Relaxed structures from a DFT study of CHCCHCHCC adsorbed on Si-terminated IrSi(011) (axes b < a < c)

They can include metastable forms and reference structures, such as a clean host or a free molecule. Learned potentials proposed many of the starting structures, and made any amorphous part.

A slab (C6H3Ir48Si48), relaxed in rev-vdW-DF2 with the first 48 atoms held:
105
Lattice="13.176 0 0 -5.5698 11.9409 0 0 0 25" pbc="T T F"
Si 6.923 2.416 6
Si -0.296 2.818 6
Si 2.237 5.401 6
Si 8.194 5.803 6
Si -2.449 8.386 6
Si 3.507 8.788 6
Si 6.04 11.371 6
Si -1.179 11.774 6
Ir 0.398 0.6 6.788
Ir 4.62 2.107 6.788
Ir 8.888 3.585 6.788
Ir -0.066 5.092 6.788
Ir 4.201 6.571 6.788
Ir 8.423 8.078 6.788
Ir -0.485 9.556 6.788
Ir 3.737 11.063 6.788
Ir 6.696 0.194 7.05
Ir 10.963 1.672 7.05
Ir 2.009 3.179 7.05
Ir 6.277 4.657 7.05
Ir -2.677 6.164 7.05
Ir 1.59 7.643 7.05
Ir 5.812 9.15 7.05
Ir -3.096 10.628 7.05
Si 2.703 0.961 7.837
Si 8.66 1.364 7.837
Si 11.193 3.947 7.837
Si 3.973 4.349 7.837
Si 6.506 6.932 7.837
Si -0.713 7.334 7.837
Si 1.82 9.917 7.837
Si 7.777 10.319 7.837
Si 12.434 0.724 8.916
Si 5.215 1.126 8.916
Si 7.747 3.709 8.916
Si 0.528 4.111 8.916
Si 3.061 6.694 8.916
Si 9.018 7.096 8.916
Si -1.625 9.68 8.916
Si 4.331 10.082 8.916
Ir 10.131 0.415 9.704
Ir 1.222 1.894 9.704
Ir 5.444 3.401 9.704
Ir 9.712 4.879 9.704
Ir 0.758 6.386 9.704
Ir 5.025 7.864 9.704
Ir -3.929 9.371 9.704
Ir 0.339 10.849 9.704
Ir 7.522 1.501 9.911
Ir -1.375 2.975 9.91
Ir 2.824 4.475 9.898
Ir 7.116 5.958 9.885
Ir -1.851 7.475 9.912
Ir 2.434 8.948 9.905
Ir -2.258 11.929 9.91
Ir 6.639 10.452 9.973
Si 9.506 2.651 10.73
Si -1.181 5.256 10.739
Si 4.82 5.634 10.687
Si 7.302 8.234 10.741
Si 0.134 8.625 10.727
Si 2.634 11.223 10.741
Si -4.535 11.607 10.74
Si 3.514 2.269 10.755
Si 0.111 2.134 11.886
Si 6.098 2.495 11.924
Si 8.599 5.126 11.864
Si 1.432 5.461 11.867
Si 3.974 8.078 11.899
Si -3.245 8.467 11.882
Si -0.778 11.098 11.884
Si 5.261 11.445 11.878
Ir 6.285 4.828 12.473
Ir 1.618 7.811 12.537
Ir 6.846 0.279 12.58
Ir 10.976 1.848 12.578
Ir 2.166 3.256 12.567
Ir -2.537 6.258 12.582
Ir -3.073 10.799 12.6
Ir 3.677 5.819 12.686
Ir 4.196 1.35 12.807
Ir 8.364 2.877 12.78
Ir -0.495 4.33 12.802
Ir 7.959 7.301 12.774
Ir -0.994 8.842 12.791
Ir 5.898 9.26 12.765
Ir 3.303 10.302 12.814
Ir 7.503 11.829 12.781
Si 9.094 0.648 13.405
Si 1.86 1.061 13.432
Si 10.338 4.04 13.405
Si -0.268 6.613 13.4
Si 8.238 9.569 13.413
Si 0.976 9.999 13.403
Si 4.404 3.637 13.614
Si 5.653 6.866 13.634
C 5.422 9.032 14.744
C 5.346 7.753 15.249
C 4.58 4.161 15.337
H 5.247 9.924 15.367
C 4.691 5.033 16.208
C 5.052 7.396 16.601
C 4.789 6.129 17.066
H 5.015 8.215 17.329
H 4.589 5.984 18.13

A slab (C6H3Ir48Si48), relaxed in rev-vdW-DF2 with the first 48 atoms held:
105
Lattice="13.176 0 0 -5.5698 11.9409 0 0 0 25" pbc="T T F"
Si 6.923 2.416 6
Si -0.296 2.818 6
Si 2.237 5.401 6
Si 8.194 5.803 6
Si -2.449 8.386 6
Si 3.507 8.788 6
Si 6.04 11.371 6
Si -1.179 11.774 6
Ir 0.398 0.6 6.788
Ir 4.62 2.107 6.788
Ir 8.888 3.585 6.788
Ir -0.066 5.092 6.788
Ir 4.201 6.571 6.788
Ir 8.423 8.078 6.788
Ir -0.485 9.556 6.788
Ir 3.737 11.063 6.788
Ir 6.696 0.194 7.05
Ir 10.963 1.672 7.05
Ir 2.009 3.179 7.05
Ir 6.277 4.657 7.05
Ir -2.677 6.164 7.05
Ir 1.59 7.643 7.05
Ir 5.812 9.15 7.05
Ir -3.096 10.628 7.05
Si 2.703 0.961 7.837
Si 8.66 1.364 7.837
Si 11.193 3.947 7.837
Si 3.973 4.349 7.837
Si 6.506 6.932 7.837
Si -0.713 7.334 7.837
Si 1.82 9.917 7.837
Si 7.777 10.319 7.837
Si 12.434 0.724 8.916
Si 5.215 1.126 8.916
Si 7.747 3.709 8.916
Si 0.528 4.111 8.916
Si 3.061 6.694 8.916
Si 9.018 7.096 8.916
Si -1.625 9.68 8.916
Si 4.331 10.082 8.916
Ir 10.131 0.415 9.704
Ir 1.222 1.894 9.704
Ir 5.444 3.401 9.704
Ir 9.712 4.879 9.704
Ir 0.758 6.386 9.704
Ir 5.025 7.864 9.704
Ir -3.929 9.371 9.704
Ir 0.339 10.849 9.704
Ir 7.533 1.538 9.949
Ir -1.368 2.979 9.934
Ir 2.828 4.481 9.895
Ir -1.854 7.475 9.896
Ir 2.43 8.954 9.928
Ir 6.629 10.459 9.91
Ir -2.271 11.915 9.904
Ir 7.103 5.943 9.982
Si 3.505 2.271 10.691
Si 9.524 2.664 10.695
Si -1.184 5.276 10.7
Si 4.824 5.599 10.735
Si 7.301 8.255 10.716
Si 0.126 8.61 10.726
Si 2.621 11.239 10.702
Si -4.569 11.6 10.729
Si 0.038 2.066 11.855
Si 6.001 2.497 11.9
Si 8.56 5.046 11.883
Si 1.437 5.441 11.863
Si 3.882 8.008 11.867
Si -3.296 8.426 11.87
Si -0.869 11.007 11.864
Si 5.149 11.411 11.914
Ir 6.744 0.201 12.481
Ir 10.902 1.803 12.517
Ir 2.09 3.2 12.494
Ir -2.565 6.22 12.522
Ir 1.569 7.759 12.562
Ir 5.899 9.182 12.56
Ir -3.16 10.75 12.578
Ir 4.104 1.266 12.704
Ir 8.296 2.719 12.737
Ir -0.522 4.273 12.717
Ir 7.942 7.254 12.741
Ir 3.238 10.195 12.739
Ir 6.34 4.701 12.843
Ir 3.679 5.761 12.751
Ir -1.057 8.778 12.77
Ir 7.412 11.78 12.764
Si 1.787 1.012 13.41
Si -0.31 6.542 13.391
Si 5.614 6.967 13.428
Si 8.15 9.528 13.399
Si 0.892 9.955 13.402
Si 10.409 4.083 13.479
Si 4.213 3.518 13.62
Si 8.784 0.37 13.684
C 9.689 1.837 14.228
C 9.302 3.158 14.658
C 6.241 4.098 14.869
C 5.012 3.646 15.253
C 8.566 3.625 15.822
C 7.307 4.11 15.87
H 4.765 3.303 16.263
H 9.135 3.604 16.759
H 6.957 4.435 16.858

A slab (C6H3Ir48Si48), relaxed in rev-vdW-DF2 with the first 48 atoms held:
105
Lattice="13.176 0 0 -5.5698 11.9409 0 0 0 25" pbc="T T F"
Si 6.923 2.416 6
Si -0.296 2.818 6
Si 2.237 5.401 6
Si 8.194 5.803 6
Si -2.449 8.386 6
Si 3.507 8.788 6
Si 6.04 11.371 6
Si -1.179 11.774 6
Ir 0.398 0.6 6.788
Ir 4.62 2.107 6.788
Ir 8.888 3.585 6.788
Ir -0.066 5.092 6.788
Ir 4.201 6.571 6.788
Ir 8.423 8.078 6.788
Ir -0.485 9.556 6.788
Ir 3.737 11.063 6.788
Ir 6.696 0.194 7.05
Ir 10.963 1.672 7.05
Ir 2.009 3.179 7.05
Ir 6.277 4.657 7.05
Ir -2.677 6.164 7.05
Ir 1.59 7.643 7.05
Ir 5.812 9.15 7.05
Ir -3.096 10.628 7.05
Si 2.703 0.961 7.837
Si 8.66 1.364 7.837
Si 11.193 3.947 7.837
Si 3.973 4.349 7.837
Si 6.506 6.932 7.837
Si -0.713 7.334 7.837
Si 1.82 9.917 7.837
Si 7.777 10.319 7.837
Si 12.434 0.724 8.916
Si 5.215 1.126 8.916
Si 7.747 3.709 8.916
Si 0.528 4.111 8.916
Si 3.061 6.694 8.916
Si 9.018 7.096 8.916
Si -1.625 9.68 8.916
Si 4.331 10.082 8.916
Ir 10.131 0.415 9.704
Ir 1.222 1.894 9.704
Ir 5.444 3.401 9.704
Ir 9.712 4.879 9.704
Ir 0.758 6.386 9.704
Ir 5.025 7.864 9.704
Ir -3.929 9.371 9.704
Ir 0.339 10.849 9.704
Ir 7.514 1.481 9.928
Ir -1.377 2.973 9.912
Ir 2.835 4.479 9.915
Ir -1.856 7.471 9.917
Ir 2.423 8.937 9.915
Ir 6.625 10.464 9.945
Ir -2.264 11.927 9.9
Ir 7.132 5.978 9.962
Si 3.503 2.263 10.732
Si 9.505 2.629 10.704
Si -1.176 5.248 10.726
Si 4.813 5.617 10.714
Si 7.305 8.279 10.68
Si 0.124 8.629 10.708
Si -4.545 11.604 10.7
Si 2.641 11.201 10.767
Si 3.868 8.008 11.829
Si -0.817 11.017 11.817
Si 0.078 2.087 11.876
Si 6.097 2.367 11.871
Si 8.555 4.987 11.86
Si 1.412 5.401 11.88
Si -3.332 8.391 11.864
Si 5.163 11.344 11.876
Ir 10.933 1.745 12.531
Ir 6.232 4.699 12.526
Ir -2.59 6.164 12.546
Ir -3.116 10.735 12.527
Ir 6.804 0.14 12.596
Ir 2.132 3.193 12.59
Ir 1.529 7.726 12.567
Ir 5.911 9.131 12.56
Ir 7.912 7.164 12.657
Ir -1.082 8.777 12.723
Ir 7.429 11.753 12.707
Ir 4.154 1.247 12.763
Ir 8.339 2.766 12.752
Ir -0.534 4.266 12.782
Ir 3.653 5.784 12.764
Ir 3.279 10.178 12.941
Si 9.049 0.555 13.445
Si 1.797 0.966 13.396
Si 4.385 3.519 13.418
Si 10.306 3.939 13.398
Si -0.37 6.559 13.403
Si 5.625 6.864 13.44
Si 8.211 9.6 13.483
Si 0.62 10.082 13.719
C 1.947 8.932 14.253
C 7.716 8.216 14.601
C 6.233 8.382 14.595
C 3.223 8.994 14.715
H 8.236 7.759 15.453
C 5.409 8.415 15.728
C 4.009 8.545 15.74
H 3.481 8.173 16.625
H 5.893 8.166 16.682

A slab (C6H3Ir48Si48), relaxed in rev-vdW-DF2 with the first 48 atoms held:
105
Lattice="13.176 0 0 -5.5698 11.9409 0 0 0 25" pbc="T T F"
Si 6.923 2.416 6
Si -0.296 2.818 6
Si 2.237 5.401 6
Si 8.194 5.803 6
Si -2.449 8.386 6
Si 3.507 8.788 6
Si 6.04 11.371 6
Si -1.179 11.774 6
Ir 0.398 0.6 6.788
Ir 4.62 2.107 6.788
Ir 8.888 3.585 6.788
Ir -0.066 5.092 6.788
Ir 4.201 6.571 6.788
Ir 8.423 8.078 6.788
Ir -0.485 9.556 6.788
Ir 3.737 11.063 6.788
Ir 6.696 0.194 7.05
Ir 10.963 1.672 7.05
Ir 2.009 3.179 7.05
Ir 6.277 4.657 7.05
Ir -2.677 6.164 7.05
Ir 1.59 7.643 7.05
Ir 5.812 9.15 7.05
Ir -3.096 10.628 7.05
Si 2.703 0.961 7.837
Si 8.66 1.364 7.837
Si 11.193 3.947 7.837
Si 3.973 4.349 7.837
Si 6.506 6.932 7.837
Si -0.713 7.334 7.837
Si 1.82 9.917 7.837
Si 7.777 10.319 7.837
Si 12.434 0.724 8.916
Si 5.215 1.126 8.916
Si 7.747 3.709 8.916
Si 0.528 4.111 8.916
Si 3.061 6.694 8.916
Si 9.018 7.096 8.916
Si -1.625 9.68 8.916
Si 4.331 10.082 8.916
Ir 10.131 0.415 9.704
Ir 1.222 1.894 9.704
Ir 5.444 3.401 9.704
Ir 9.712 4.879 9.704
Ir 0.758 6.386 9.704
Ir 5.025 7.864 9.704
Ir -3.929 9.371 9.704
Ir 0.339 10.849 9.704
Ir 7.521 1.496 9.904
Ir 2.827 4.48 9.902
Ir 7.11 5.955 9.907
Ir -1.854 7.488 9.896
Ir 2.433 8.956 9.908
Ir 6.634 10.453 9.916
Ir -2.263 11.924 9.907
Ir -1.359 3.008 10.007
Si 3.518 2.262 10.722
Si 9.47 2.662 10.742
Si -1.201 5.315 10.7
Si 4.815 5.622 10.706
Si 7.31 8.233 10.729
Si 0.128 8.624 10.711
Si 2.615 11.23 10.732
Si -4.552 11.585 10.721
Si 0.07 2.005 11.832
Si 6.128 2.422 11.879
Si 8.595 5.073 11.88
Si 1.377 5.42 11.901
Si 3.895 8.018 11.858
Si -3.283 8.417 11.861
Si -0.808 11.048 11.878
Si 5.192 11.378 11.887
Ir 10.905 1.752 12.533
Ir 2.125 3.187 12.534
Ir 6.289 4.745 12.54
Ir -2.513 6.221 12.522
Ir 1.565 7.754 12.493
Ir 6.827 0.224 12.568
Ir 5.931 9.17 12.581
Ir -3.114 10.747 12.568
Ir -0.545 4.141 12.695
Ir -1.048 8.796 12.749
Ir 4.163 1.282 12.773
Ir 3.659 5.784 12.753
Ir 7.969 7.245 12.772
Ir 3.262 10.169 12.759
Ir 7.453 11.753 12.768
Ir 8.399 2.849 12.87
Si 1.823 0.987 13.417
Si 4.385 3.56 13.381
Si 5.632 6.944 13.399
Si 8.189 9.525 13.408
Si 0.921 9.923 13.415
Si 8.943 0.389 13.599
Si 10.331 4.169 13.601
Si -0.341 6.641 13.565
C 9.66 1.855 14.311
C 10.731 2.68 14.709
C -0.178 4.467 14.742
C -0.023 5.747 15.148
C 11.837 2.459 15.612
C -0.268 3.297 15.613
H 0.139 6.074 16.179
H 11.792 1.609 16.299
H 0.549 3.134 16.325
